Relaxed crystal structures

Y4PSe3 (I4/mmm), relaxed in r2SCAN:
{"group": "I4/mmm", "cell": {"a": 5.731, "c": 11.516}, "sites": [["Y", "4c", 0, 0.5, 0], ["Y", "4e", 0, 0, 0.2356], ["P", "2a", 0, 0, 0], ["Se", "2b", 0, 0, 0.5], ["Se", "4d", 0, 0.5, 0.25]]}

Y2PSe (R-3m), relaxed in r2SCAN:
{"group": "R-3m", "cell": {"a": 4.025, "c": 20.063}, "sites": [["Y", "6c", 0, 0, 0.2572], ["P", "3a", 0, 0, 0], ["Se", "3b", 0, 0, 0.5]]}

Y4P3Se (Pm-3m), relaxed in r2SCAN:
{"group": "Pm-3m", "cell": {"a": 5.694}, "sites": [["Se", "1a", 0, 0, 0], ["P", "3c", 0, 0.5, 0.5], ["Y", "1b", 0.5, 0.5, 0.5], ["Y", "3d", 0.5, 0, 0]]}

Y2PSe (P4/mmm), relaxed in r2SCAN:
{"group": "P4/mmm", "cell": {"a": 4.041, "c": 5.706}, "sites": [["P", "1a", 0, 0, 0], ["Y", "1c", 0.5, 0.5, 0], ["Y", "1b", 0, 0, 0.5], ["Se", "1d", 0.5, 0.5, 0.5]]}

YPSe (P4/nmm), relaxed in r2SCAN:
{"group": "P4/nmm", "origin": 2, "cell": {"a": 3.789, "c": 8.78}, "sites": [["Y", "2c", 0.25, 0.25, 0.265], ["Se", "2c", 0.25, 0.25, 0.6269], ["P", "2a", 0.75, 0.25, 0]]}

Y2P (R-3m), relaxed in r2SCAN:
{"group": "R-3m", "cell": {"a": 3.925, "c": 18.712}, "sites": [["Y", "6c", 0, 0, 0.2492], ["P", "3a", 0, 0, 0]]}

Y4P3 (Pm-3m), relaxed in r2SCAN:
{"group": "Pm-3m", "cell": {"a": 5.613}, "sites": [["P", "3c", 0, 0.5, 0.5], ["Y", "1b", 0.5, 0.5, 0.5], ["Y", "3d", 0.5, 0, 0]]}

Y3P2Se (Immm), relaxed in r2SCAN:
{"group": "Immm", "cell": {"a": 4.025, "b": 12.138, "c": 5.699}, "sites": [["Se", "2a", 0, 0, 0], ["P", "4g", 0, 0.3357, 0], ["Y", "2c", 0.5, 0.5, 0], ["Y", "4h", 0, 0.3231, 0.5]]}
